Relaxed crystal structures

Co4MnSe8 (F-43m), relaxed in r2SCAN:
{"group": "F-43m", "cell": {"a": 10.027}, "sites": [["Co", "16e", 0.3784, 0.3784, 0.3784], ["Mn", "4a", 0, 0, 0], ["Se", "16e", 0.1381, 0.1381, 0.1381], ["Se", "16e", 0.6116, 0.6116, 0.6116]]}

MnRhP (P-62m), relaxed in r2SCAN:
{"group": "P-62m", "cell": {"a": 6.236, "c": 3.597}, "sites": [["Mn", "3g", 0.5923, 0, 0.5], ["Rh", "3f", 0.2607, 0, 0], ["P", "2c", "1/3", "2/3", 0], ["P", "1b", 0, 0, 0.5]]}

TaMnRu2 (Fm-3m), relaxed in r2SCAN:
{"group": "Fm-3m", "cell": {"a": 6.18}, "sites": [["Mn", "4a", 0, 0, 0], ["Ta", "4b", 0.5, 0.5, 0.5], ["Ru", "8c", 0.25, 0.25, 0.25]]}

MnNiSi (P-62m), relaxed in r2SCAN:
{"group": "P-62m", "cell": {"a": 5.952, "c": 3.546}, "sites": [["Mn", "3g", 0.5813, 0, 0.5], ["Ni", "3f", 0.2497, 0, 0], ["Si", "2c", "1/3", "2/3", 0], ["Si", "1b", 0, 0, 0.5]]}

MnCoP (Pnma), relaxed in r2SCAN:
{"group": "Pnma", "cell": {"a": 5.925, "b": 3.451, "c": 6.632}, "sites": [["Mn", "4c", 0.0261, 0.25, 0.1684], ["Co", "4c", 0.1411, 0.25, 0.566], ["P", "4c", 0.7689, 0.25, 0.6251]]}

MnIrSb (F-43m), relaxed in r2SCAN:
{"group": "F-43m", "cell": {"a": 6.117}, "sites": [["Mn", "4a", 0, 0, 0], ["Sb", "4b", 0.5, 0.5, 0.5], ["Ir", "4c", 0.25, 0.25, 0.25]]}

MnIrAs (F-43m), relaxed in r2SCAN:
{"group": "F-43m", "cell": {"a": 5.843}, "sites": [["Mn", "4a", 0, 0, 0], ["As", "4b", 0.5, 0.5, 0.5], ["Ir", "4c", 0.25, 0.25, 0.25]]}

MnRhP (Pnma), relaxed in r2SCAN:
{"group": "Pnma", "cell": {"a": 6.2, "b": 3.66, "c": 7.088}, "sites": [["Mn", "4c", 0.0296, 0.25, 0.1673], ["Rh", "4c", 0.1504, 0.25, 0.5688], ["P", "4c", 0.2605, 0.25, 0.8773]]}

Mn2NiPtSi2 (Pmc21), relaxed in r2SCAN:
{"group": "Pmc2_1", "cell": {"a": 3.628, "b": 7.093, "c": 6.15}, "sites": [["Mn", "2a", 0, 0.9125, 0.03], ["Mn", "2b", 0.5, 0.5778, 0.9726], ["Ni", "2a", 0, 0.3121, 0.1479], ["Pt", "2b", 0.5, 0.1852, 0.8571], ["Si", "2a", 0, 0.3917, 0.7651], ["Si", "2b", 0.5, 0.1345, 0.2441]]}

Mn2Ni2GeSi (Pmc21), relaxed in r2SCAN:
{"group": "Pmc2_1", "cell": {"a": 3.591, "b": 6.962, "c": 6.034}, "sites": [["Mn", "2a", 0, 0.9194, 0.03], ["Mn", "2b", 0.5, 0.5741, 0.9693], ["Ni", "2a", 0, 0.318, 0.1326], ["Ni", "2b", 0.5, 0.198, 0.8499], ["Si", "2a", 0, 0.3794, 0.7587], ["Ge", "2b", 0.5, 0.1219, 0.2352]]}
